Relaxed structures from a DFT study of thiophene adsorbed on bare W(110)

They can include metastable forms and reference structures, such as a clean host or a free molecule. Learned potentials proposed many of the starting structures, and made any amorphous part.

A slab (C4H4SW64), relaxed in r2SCAN+rVV10 with the first 32 atoms held:
73
Lattice="10.9511 0 0 -3.6504 10.3248 0 0 0 28" pbc="T T F"
W 0.913 1.291 5
W 3.65 1.291 5
W 6.388 1.291 5
W 9.126 1.291 5
W 0 3.872 5
W 2.738 3.872 5
W 5.476 3.872 5
W 8.213 3.872 5
W -0.913 6.453 5
W 1.825 6.453 5
W 4.563 6.453 5
W 7.301 6.453 5
W -1.825 9.034 5
W 0.913 9.034 5
W 3.65 9.034 5
W 6.388 9.034 5
W 0 0 7.235
W 2.738 0 7.235
W 5.476 0 7.235
W 8.213 0 7.235
W -0.913 2.581 7.235
W 1.825 2.581 7.235
W 4.563 2.581 7.235
W 7.301 2.581 7.235
W -1.825 5.162 7.235
W 0.913 5.162 7.235
W 3.65 5.162 7.235
W 6.388 5.162 7.235
W -2.738 7.744 7.235
W 0 7.744 7.235
W 2.738 7.744 7.235
W 5.476 7.744 7.235
W 0.919 1.292 9.48
W 3.665 1.28 9.482
W 6.399 1.286 9.482
W 9.134 1.303 9.458
W 0 3.872 9.482
W 2.739 3.865 9.48
W 5.471 3.876 9.464
W 8.209 3.878 9.477
W 1.816 6.442 9.458
W -0.92 6.455 9.477
W 4.545 6.459 9.486
W 7.29 6.46 9.472
W -1.831 9.038 9.464
W 0.92 9.027 9.482
W 3.645 9.038 9.482
W 6.377 9.05 9.486
W 0.028 0.016 11.632
W -0.905 2.588 11.625
W 4.568 2.58 11.634
W 7.299 2.618 11.61
W 3.644 5.131 11.632
W 0.907 5.153 11.625
W 6.369 5.164 11.637
W 9.116 5.17 11.642
W -0.035 7.733 11.61
W 8.205 7.761 11.637
W -0.91 10.32 11.634
W 8.25 0.064 11.744
W 1.825 2.582 11.654
W 2.689 7.688 11.745
W 5.514 7.716 11.684
W 1.849 10.307 11.732
C 2.279 9.107 13.764
C 3.127 10.304 13.765
C 3.025 7.835 13.878
C 4.574 10.024 13.878
S 4.786 8.231 13.987
H 6.411 0.874 14.257
H 1.314 9.152 14.256
H 8.795 0.249 14.616
H 2.696 7.114 14.617

A slab (C4H4SW64), relaxed in r2SCAN+rVV10 with the first 32 atoms held:
73
Lattice="10.9511 0 0 -3.6504 10.3248 0 0 0 28" pbc="T T F"
W 0.913 1.291 5
W 3.65 1.291 5
W 6.388 1.291 5
W 9.126 1.291 5
W 0 3.872 5
W 2.738 3.872 5
W 5.476 3.872 5
W 8.213 3.872 5
W -0.913 6.453 5
W 1.825 6.453 5
W 4.563 6.453 5
W 7.301 6.453 5
W -1.825 9.034 5
W 0.913 9.034 5
W 3.65 9.034 5
W 6.388 9.034 5
W 0 0 7.235
W 2.738 0 7.235
W 5.476 0 7.235
W 8.213 0 7.235
W -0.913 2.581 7.235
W 1.825 2.581 7.235
W 4.563 2.581 7.235
W 7.301 2.581 7.235
W -1.825 5.162 7.235
W 0.913 5.162 7.235
W 3.65 5.162 7.235
W 6.388 5.162 7.235
W -2.738 7.744 7.235
W 0 7.744 7.235
W 2.738 7.744 7.235
W 5.476 7.744 7.235
W 0.903 1.278 9.457
W 3.633 1.295 9.486
W 6.377 1.298 9.473
W 9.119 1.292 9.476
W 0.008 3.864 9.482
W 2.733 3.875 9.482
W 5.465 3.887 9.486
W 8.208 3.875 9.464
W -0.897 6.442 9.482
W 1.835 6.449 9.481
W 4.572 6.466 9.457
W 7.308 6.454 9.48
W -1.823 9.027 9.481
W 0.908 9.038 9.464
W 3.647 9.04 9.476
W 6.388 9.034 9.482
W 5.457 0.001 11.637
W 8.204 0.007 11.641
W 7.294 2.599 11.637
W 10.005 2.571 11.61
W -1.821 5.158 11.634
W 6.417 5.178 11.633
W 0.006 7.741 11.634
W 2.737 7.779 11.61
W 5.484 7.751 11.624
W -0.918 10.293 11.632
W 7.297 10.315 11.625
W 1.779 2.526 11.742
W 4.603 2.552 11.686
W 0.942 5.143 11.734
W 3.688 5.225 11.739
W -2.738 7.744 11.654
C 1.386 3.937 13.762
C 2.237 5.132 13.761
C 2.131 2.664 13.874
C 3.684 4.845 13.872
S 3.893 3.053 14.001
H 0.424 3.985 14.26
H 1.877 6.026 14.259
H 1.795 1.94 14.607
H 4.259 5.401 14.603

A slab (C4H4SW64), relaxed in r2SCAN+rVV10 with the first 32 atoms held:
73
Lattice="10.9511 0 0 -3.6504 10.3248 0 0 0 28" pbc="T T F"
W 0.913 1.291 5
W 3.65 1.291 5
W 6.388 1.291 5
W 9.126 1.291 5
W 0 3.872 5
W 2.738 3.872 5
W 5.476 3.872 5
W 8.213 3.872 5
W -0.913 6.453 5
W 1.825 6.453 5
W 4.563 6.453 5
W 7.301 6.453 5
W -1.825 9.034 5
W 0.913 9.034 5
W 3.65 9.034 5
W 6.388 9.034 5
W 0 0 7.235
W 2.738 0 7.235
W 5.476 0 7.235
W 8.213 0 7.235
W -0.913 2.581 7.235
W 1.825 2.581 7.235
W 4.563 2.581 7.235
W 7.301 2.581 7.235
W -1.825 5.162 7.235
W 0.913 5.162 7.235
W 3.65 5.162 7.235
W 6.388 5.162 7.235
W -2.738 7.744 7.235
W 0 7.744 7.235
W 2.738 7.744 7.235
W 5.476 7.744 7.235
W 0.914 1.291 9.473
W 3.668 1.282 9.485
W 6.393 1.286 9.482
W 9.139 1.303 9.461
W 0 3.874 9.486
W 2.742 3.868 9.475
W 5.472 3.875 9.47
W 8.209 3.877 9.483
W 1.816 6.443 9.458
W -0.924 6.455 9.482
W 4.553 6.464 9.484
W 7.296 6.459 9.475
W -1.829 9.037 9.47
W 0.913 9.015 9.478
W 6.377 9.041 9.483
W 3.642 9.051 9.477
W -0.004 0.011 11.635
W 2.718 0.009 11.631
W -0.912 2.594 11.632
W 1.823 2.575 11.644
W 4.567 2.603 11.646
W 7.295 2.61 11.615
W 3.652 5.138 11.634
W 0.908 5.155 11.617
W 6.376 5.183 11.642
W 9.119 5.17 11.65
W -0.031 7.739 11.631
W 8.199 7.757 11.643
W 8.247 0.04 11.694
W 2.72 7.702 11.72
W 5.491 7.734 11.66
W 5.421 0.011 11.777
C 4.186 8.437 13.521
C 1.816 8.687 13.741
C 2.922 7.75 13.846
C 2.18 10.121 13.9
H 5.085 7.986 13.981
H 0.843 8.38 14.127
S 3.99 10.211 14.07
H 2.895 6.902 14.519
H 5.319 0.376 14.663

A slab (C4H4SW64), relaxed in r2SCAN+rVV10 with the first 32 atoms held:
73
Lattice="10.9511 0 0 -3.6504 10.3248 0 0 0 28" pbc="T T F"
W 0.913 1.291 5
W 3.65 1.291 5
W 6.388 1.291 5
W 9.126 1.291 5
W 0 3.872 5
W 2.738 3.872 5
W 5.476 3.872 5
W 8.213 3.872 5
W -0.913 6.453 5
W 1.825 6.453 5
W 4.563 6.453 5
W 7.301 6.453 5
W -1.825 9.034 5
W 0.913 9.034 5
W 3.65 9.034 5
W 6.388 9.034 5
W 0 0 7.235
W 2.738 0 7.235
W 5.476 0 7.235
W 8.213 0 7.235
W -0.913 2.581 7.235
W 1.825 2.581 7.235
W 4.563 2.581 7.235
W 7.301 2.581 7.235
W -1.825 5.162 7.235
W 0.913 5.162 7.235
W 3.65 5.162 7.235
W 6.388 5.162 7.235
W -2.738 7.744 7.235
W 0 7.744 7.235
W 2.738 7.744 7.235
W 5.476 7.744 7.235
W 0.899 1.276 9.451
W 3.63 1.287 9.464
W 6.373 1.304 9.49
W 9.109 1.288 9.477
W -0.005 3.851 9.462
W 2.737 3.868 9.514
W 5.468 3.877 9.504
W 8.209 3.875 9.479
W -0.892 6.441 9.484
W 1.832 6.442 9.489
W 4.593 6.461 9.466
W 7.324 6.457 9.459
W -1.821 9.024 9.477
W 0.911 9.035 9.466
W 3.642 9.031 9.477
W 6.392 9.038 9.479
W 0.018 0.019 11.618
W 5.461 0.013 11.636
W 10.015 2.578 11.619
W -1.818 5.155 11.632
W 8.215 7.726 11.633
W 0 7.752 11.645
W 2.737 7.785 11.635
W 5.502 7.771 11.607
W -0.904 10.295 11.61
W 4.555 10.319 11.647
W 7.334 2.548 11.657
W 1.819 2.583 11.7
W 0.907 5.114 11.739
W 6.451 5.145 11.693
W 3.698 5.317 11.69
W 4.526 2.514 11.798
C 2.246 5.393 13.34
C 2.987 2.895 13.645
C 1.923 3.989 13.631
S 5.06 4.759 13.643
C 4.447 3.074 13.867
H 2.638 2.023 14.201
H 2.207 6.113 14.155
H 1.171 3.803 14.4
H 4.896 2.554 14.707

A slab (C4H4SW64), relaxed in r2SCAN+rVV10 with the first 32 atoms held:
73
Lattice="10.9511 0 0 -3.6504 10.3248 0 0 0 28" pbc="T T F"
W 0.913 1.291 5
W 3.65 1.291 5
W 6.388 1.291 5
W 9.126 1.291 5
W 0 3.872 5
W 2.738 3.872 5
W 5.476 3.872 5
W 8.213 3.872 5
W -0.913 6.453 5
W 1.825 6.453 5
W 4.563 6.453 5
W 7.301 6.453 5
W -1.825 9.034 5
W 0.913 9.034 5
W 3.65 9.034 5
W 6.388 9.034 5
W 0 0 7.235
W 2.738 0 7.235
W 5.476 0 7.235
W 8.213 0 7.235
W -0.913 2.581 7.235
W 1.825 2.581 7.235
W 4.563 2.581 7.235
W 7.301 2.581 7.235
W -1.825 5.162 7.235
W 0.913 5.162 7.235
W 3.65 5.162 7.235
W 6.388 5.162 7.235
W -2.738 7.744 7.235
W 0 7.744 7.235
W 2.738 7.744 7.235
W 5.476 7.744 7.235
W -0.931 6.427 9.449
W 0.94 1.274 9.494
W 3.659 1.275 9.503
W 6.381 1.311 9.467
W 9.13 1.297 9.472
W 0.015 3.856 9.485
W 2.736 3.88 9.469
W 5.485 3.89 9.456
W 8.225 3.869 9.469
W 1.81 6.455 9.479
W 4.549 6.466 9.477
W 7.293 6.45 9.479
W -1.822 9.003 9.465
W 0.904 9.016 9.479
W 3.631 9.049 9.496
W 6.384 9.036 9.478
W 7.301 2.574 11.65
W 10.027 2.558 11.636
W 0.913 5.145 11.624
W 3.623 5.217 11.619
W 6.38 5.19 11.615
W 9.121 5.154 11.621
W -2.717 7.742 11.623
W 5.469 7.752 11.646
W 4.607 10.298 11.627
W 7.289 10.304 11.617
W 5.5 0.061 11.746
W 1.839 2.573 11.735
W 4.56 2.678 11.658
W -0.03 7.711 11.661
W 2.751 7.752 11.715
W -0.913 10.316 11.76
C 5.728 1.614 13.209
S 1.243 8.72 13.423
C 2.404 1.209 13.46
H 6.746 1.908 13.621
C 3.297 2.238 13.922
C 4.727 2.376 13.906
H 1.55 1.073 14.128
H 5.083 3.205 14.514
H 2.857 2.983 14.588

A slab (C4H4SW64), relaxed in rev-vdW-DF2 with the first 32 atoms held:
73
Lattice="10.9873 0 0 -3.6624 10.3589 0 0 0 28.0924" pbc="T T F"
W 0.916 1.295 5.016
W 3.662 1.295 5.016
W 6.409 1.295 5.016
W 9.156 1.295 5.016
W 0 3.885 5.016
W 2.747 3.885 5.016
W 5.494 3.885 5.016
W 8.24 3.885 5.016
W -0.916 6.474 5.016
W 1.831 6.474 5.016
W 4.578 6.474 5.016
W 7.325 6.474 5.016
W -1.831 9.064 5.016
W 0.916 9.064 5.016
W 3.662 9.064 5.016
W 6.409 9.064 5.016
W 0 0 7.259
W 2.747 0 7.259
W 5.494 0 7.259
W 8.24 0 7.259
W -0.916 2.59 7.259
W 1.831 2.59 7.259
W 4.578 2.59 7.259
W 7.325 2.59 7.259
W -1.831 5.179 7.259
W 0.916 5.179 7.259
W 3.662 5.179 7.259
W 6.409 5.179 7.259
W -2.747 7.77 7.259
W 0 7.77 7.259
W 2.747 7.77 7.259
W 5.494 7.77 7.259
W 0.924 1.295 9.509
W 3.68 1.283 9.513
W 6.419 1.292 9.508
W 9.166 1.31 9.482
W 0 3.885 9.51
W 2.75 3.876 9.509
W 5.489 3.889 9.493
W 8.236 3.892 9.504
W -0.924 6.476 9.504
W 1.82 6.461 9.482
W 4.56 6.479 9.513
W 7.311 6.484 9.504
W -1.837 9.067 9.493
W 0.921 9.057 9.508
W 3.659 9.066 9.507
W 6.399 9.079 9.513
W 7.325 2.627 11.644
W -0.035 7.757 11.644
W 0.032 0.019 11.665
W -0.905 2.599 11.659
W 1.833 2.589 11.687
W 4.587 2.583 11.671
W 3.655 5.143 11.665
W 0.909 5.166 11.659
W 6.39 5.179 11.672
W 9.145 5.187 11.673
W 5.532 7.742 11.728
W -2.754 7.788 11.672
W -0.906 10.353 11.671
W 8.274 0.054 11.752
W 2.707 7.72 11.752
W 1.866 10.333 11.767
C 2.347 9.096 13.794
C 3.196 10.296 13.795
C 3.103 7.824 13.889
C 4.647 10.004 13.889
S 4.875 8.207 14.091
H 6.496 0.832 14.307
H 1.382 9.138 14.306
H 8.901 0.231 14.597
H 2.749 7.071 14.598

A slab (C4H4SW64), relaxed in vdW-DF2 with the first 32 atoms held:
73
Lattice="11.2424 0 0 -3.7475 10.5994 0 0 0 28.7448" pbc="T T F"
W 0.937 1.325 5.133
W 3.747 1.325 5.133
W 6.558 1.325 5.133
W 9.369 1.325 5.133
W 0 3.975 5.133
W 2.811 3.975 5.133
W 5.622 3.975 5.133
W 8.431 3.975 5.133
W -0.937 6.625 5.133
W 1.873 6.625 5.133
W 4.684 6.625 5.133
W 7.495 6.625 5.133
W -1.874 9.274 5.133
W 0.937 9.274 5.133
W 3.747 9.274 5.133
W 6.558 9.274 5.133
W 0 0 7.428
W 2.811 0 7.428
W 5.622 0 7.428
W 8.431 0 7.428
W -0.937 2.65 7.428
W 1.873 2.65 7.428
W 4.684 2.65 7.428
W 7.495 2.65 7.428
W -1.874 5.299 7.428
W 0.937 5.299 7.428
W 3.747 5.299 7.428
W 6.558 5.299 7.428
W -2.811 7.95 7.428
W 0 7.95 7.428
W 2.811 7.95 7.428
W 5.622 7.95 7.428
W 0.944 1.326 9.725
W 3.767 1.312 9.734
W 6.573 1.314 9.74
W 9.382 1.343 9.705
W 0 3.975 9.733
W 2.812 3.967 9.725
W 5.62 3.977 9.715
W 8.427 3.983 9.727
W -0.947 6.627 9.727
W 1.861 6.607 9.705
W 4.667 6.633 9.738
W 7.477 6.637 9.73
W -1.876 9.275 9.715
W 0.952 9.265 9.74
W 3.747 9.274 9.744
W 6.545 9.288 9.738
W 0.024 0.028 11.928
W 4.701 2.65 11.942
W -0.922 2.672 11.935
W 7.509 2.694 11.921
W 0.92 5.279 11.935
W 3.728 5.268 11.928
W 6.531 5.316 11.947
W -0.036 7.922 11.921
W 8.407 7.969 11.947
W -0.931 10.584 11.942
W 5.592 0.02 12.041
W 8.479 0.089 12.039
W 1.881 2.645 11.954
W 9.355 5.31 11.954
W 2.742 7.876 12.04
W 5.644 7.933 12.014
C 2.871 8.226 14.254
S 4.717 8.589 14.346
C 4.446 10.45 14.254
C 6.75 0.052 14.509
C 2.201 9.52 14.508
H 6.388 1.015 14.843
H 1.173 9.539 14.842
H 8.876 0.364 14.925
H 2.614 7.411 14.926

A slab (C4H4SW64), relaxed in rev-vdW-DF2 with the first 32 atoms held:
73
Lattice="10.9873 0 0 -3.6624 10.3589 0 0 0 28.0924" pbc="T T F"
W 0.916 1.295 5.016
W 3.662 1.295 5.016
W 6.409 1.295 5.016
W 9.156 1.295 5.016
W 0 3.885 5.016
W 2.747 3.885 5.016
W 5.494 3.885 5.016
W 8.24 3.885 5.016
W -0.916 6.474 5.016
W 1.831 6.474 5.016
W 4.578 6.474 5.016
W 7.325 6.474 5.016
W -1.831 9.064 5.016
W 0.916 9.064 5.016
W 3.662 9.064 5.016
W 6.409 9.064 5.016
W 0 0 7.259
W 2.747 0 7.259
W 5.494 0 7.259
W 8.24 0 7.259
W -0.916 2.59 7.259
W 1.831 2.59 7.259
W 4.578 2.59 7.259
W 7.325 2.59 7.259
W -1.831 5.179 7.259
W 0.916 5.179 7.259
W 3.662 5.179 7.259
W 6.409 5.179 7.259
W -2.747 7.77 7.259
W 0 7.77 7.259
W 2.747 7.77 7.259
W 5.494 7.77 7.259
W 0.942 1.28 9.521
W 3.673 1.279 9.527
W 6.401 1.315 9.495
W 9.159 1.301 9.5
W 0.017 3.869 9.514
W 2.745 3.894 9.496
W 5.504 3.902 9.483
W 8.253 3.881 9.5
W -0.935 6.45 9.48
W 1.815 6.478 9.507
W 4.566 6.486 9.504
W 7.317 6.472 9.507
W -1.828 9.033 9.491
W 0.908 9.046 9.506
W 3.642 9.08 9.523
W 6.406 9.067 9.506
W 6.404 5.208 11.65
W 7.326 2.578 11.683
W 10.058 2.566 11.672
W 4.569 2.689 11.682
W 0.915 5.16 11.659
W 3.639 5.233 11.653
W 9.151 5.172 11.656
W -2.724 7.769 11.659
W -0.029 7.751 11.698
W 2.775 7.766 11.739
W 5.492 7.775 11.68
W 4.62 10.333 11.658
W 7.309 10.336 11.65
W 2.742 0.003 11.78
W 5.51 0.057 11.784
W 1.835 2.587 11.76
C 5.728 1.62 13.246
C 2.413 1.215 13.493
S 1.317 8.703 13.47
H 6.757 1.895 13.663
C 4.731 2.393 13.943
C 3.299 2.248 13.966
H 1.549 1.068 14.16
H 2.849 2.991 14.641
H 5.095 3.225 14.558

A slab (C4H4SW64), relaxed in vdW-DF2 with the first 32 atoms held:
73
Lattice="11.2424 0 0 -3.7475 10.5994 0 0 0 28.7448" pbc="T T F"
W 0.937 1.325 5.133
W 3.747 1.325 5.133
W 6.558 1.325 5.133
W 9.369 1.325 5.133
W 0 3.975 5.133
W 2.811 3.975 5.133
W 5.622 3.975 5.133
W 8.431 3.975 5.133
W -0.937 6.625 5.133
W 1.873 6.625 5.133
W 4.684 6.625 5.133
W 7.495 6.625 5.133
W -1.874 9.274 5.133
W 0.937 9.274 5.133
W 3.747 9.274 5.133
W 6.558 9.274 5.133
W 0 0 7.428
W 2.811 0 7.428
W 5.622 0 7.428
W 8.431 0 7.428
W -0.937 2.65 7.428
W 1.873 2.65 7.428
W 4.684 2.65 7.428
W 7.495 2.65 7.428
W -1.874 5.299 7.428
W 0.937 5.299 7.428
W 3.747 5.299 7.428
W 6.558 5.299 7.428
W -2.811 7.95 7.428
W 0 7.95 7.428
W 2.811 7.95 7.428
W 5.622 7.95 7.428
W 0.965 1.311 9.744
W 6.545 1.343 9.726
W 9.37 1.331 9.716
W 0.018 3.961 9.736
W 2.811 3.982 9.719
W 5.628 3.993 9.707
W 8.44 3.969 9.73
W -0.956 6.601 9.707
W 1.858 6.628 9.733
W 4.674 6.636 9.723
W 7.487 6.621 9.729
W -1.871 9.241 9.71
W 0.926 9.257 9.746
W 3.721 9.292 9.747
W 6.553 9.275 9.723
W 3.761 1.308 9.759
W 10.29 2.629 11.94
W 7.514 2.655 11.946
W -1.873 5.299 11.934
W 0.943 5.272 11.929
W 3.731 5.346 11.925
W 6.555 5.34 11.924
W -2.78 7.95 11.931
W 5.619 7.958 11.949
W 4.715 10.586 11.921
W 7.467 10.569 11.909
W 1.861 2.65 12.028
W 4.697 2.755 11.955
W -0.035 7.942 11.987
W 2.86 7.93 12.009
W 2.78 0.02 12.064
W 5.635 0.061 12.107
C 5.757 1.614 13.635
C 2.472 1.207 13.844
S 1.413 8.831 13.799
H 6.76 1.837 14.061
C 4.755 2.381 14.333
H 1.577 1.054 14.449
C 3.34 2.17 14.438
H 5.119 3.182 14.972
H 2.888 2.826 15.183
